Relaxed surfaces of WMo3N6 (P63/mcm)

Miller indices refer to the conventional cell with roughly a = 4.9 Å, c = 10.2 Å. A slab's termination, or an adsorbate's site, needn't be the most stable one. Unless it was free, the lattice is the bulk crystal's, which may come from another functional.

A (0001) slab with N4 beyond the crystal's formula (Mo12N28W4), relaxed in r2SCAN:
44
Lattice="4.9635 0 0 0 8.597 0 0 0 27.249" pbc="T T F"
N 4.739 8.595 6.752
N 0.947 8.596 6.924
W 0.01 -0.001 8.832
N 4.158 1.405 9.753
N 4.157 7.191 9.753
N 1.631 0 9.868
N 1.669 2.851 9.96
N 4.134 4.299 9.951
N 1.669 5.746 9.96
Mo 0.812 4.298 11.045
Mo 3.28 0 11.126
Mo 0.871 1.471 11.145
Mo 3.326 2.85 11.075
Mo 3.326 5.746 11.075
Mo 0.871 7.126 11.145
N 1.609 0 12.409
N 4.161 1.396 12.362
N 1.704 2.92 12.398
N 4.085 4.298 12.383
N 1.704 5.677 12.398
N 4.161 7.201 12.362
W 4.945 0 13.647
W 2.5 4.298 13.602
N 0.872 4.299 14.84
N 3.36 0 14.866
N 0.777 1.379 14.851
N 3.284 2.902 14.887
N 3.284 5.695 14.887
N 0.777 7.218 14.851
Mo 1.611 2.827 16.104
Mo 4.166 4.299 16.123
Mo 1.611 5.77 16.104
Mo 1.669 0 16.204
Mo 4.119 1.448 16.174
Mo 4.119 7.149 16.174
N 3.311 0 17.298
N 0.813 1.448 17.288
N 0.813 7.149 17.289
N 0.851 4.299 17.381
N 3.288 2.894 17.496
N 3.288 5.704 17.496
W 2.472 4.299 18.417
N 1.534 4.3 20.325
N 2.707 4.3 20.497

A (0001) slab with N2 beyond the crystal's formula (Mo12N26W4), relaxed in r2SCAN:
42
Lattice="4.9635 0 0 0 8.597 0 0 0 27.249" pbc="T T F"
N 0.03 0.001 7.027
W 0.013 0 8.71
N 1.63 0 9.844
N 4.159 1.408 9.825
N 4.159 7.189 9.825
N 1.697 2.858 9.983
N 4.159 4.299 9.97
N 1.697 5.739 9.983
Mo 0.809 4.299 11.041
Mo 3.27 0 11.113
Mo 0.858 1.469 11.127
Mo 3.33 2.835 11.083
Mo 3.33 5.762 11.083
Mo 0.858 7.128 11.127
N 1.599 0 12.375
N 4.16 1.386 12.357
N 1.696 2.917 12.408
N 4.08 4.299 12.39
N 1.696 5.68 12.408
N 4.16 7.211 12.357
W 2.497 4.299 13.584
W 4.949 0 13.665
N 0.786 1.382 14.841
N 0.786 7.215 14.841
N 3.365 0 14.859
N 3.285 2.913 14.892
N 0.883 4.298 14.874
N 3.285 5.684 14.892
Mo 1.624 2.83 16.122
Mo 4.175 4.298 16.136
Mo 1.624 5.767 16.122
Mo 1.673 0 16.208
Mo 4.115 1.463 16.166
Mo 4.115 7.134 16.166
N 3.286 0 17.279
N 0.785 1.441 17.266
N 0.785 7.156 17.266
N 3.286 2.891 17.424
N 0.851 4.299 17.405
N 3.286 5.706 17.424
W 2.469 4.298 18.539
N 2.451 4.298 20.222

A (0001) slab with N2W beyond the crystal's formula (Mo6N14W3), relaxed in r2SCAN:
23
Lattice="4.9635 0 0 -2.4817 4.2985 0 0 0 27.249" pbc="T T F"
N 0.009 0 7.031
W 0.003 0 8.708
N 1.639 0 9.833
N -0.818 1.418 9.833
N 1.663 2.881 9.833
Mo 3.278 0 11.111
Mo 0.844 1.461 11.11
Mo -1.637 2.838 11.11
N 1.6 0 12.381
N -0.799 1.385 12.381
N 1.683 2.913 12.381
W 0 0 13.624
N 3.364 0 14.868
N 0.799 1.385 14.868
N 3.281 2.913 14.868
Mo 1.686 0 16.138
Mo 4.119 1.461 16.139
Mo 1.637 2.838 16.139
N 3.324 0 17.416
N 0.818 1.418 17.416
N -1.663 2.881 17.416
W 4.961 0 18.541
N 4.954 0 20.218
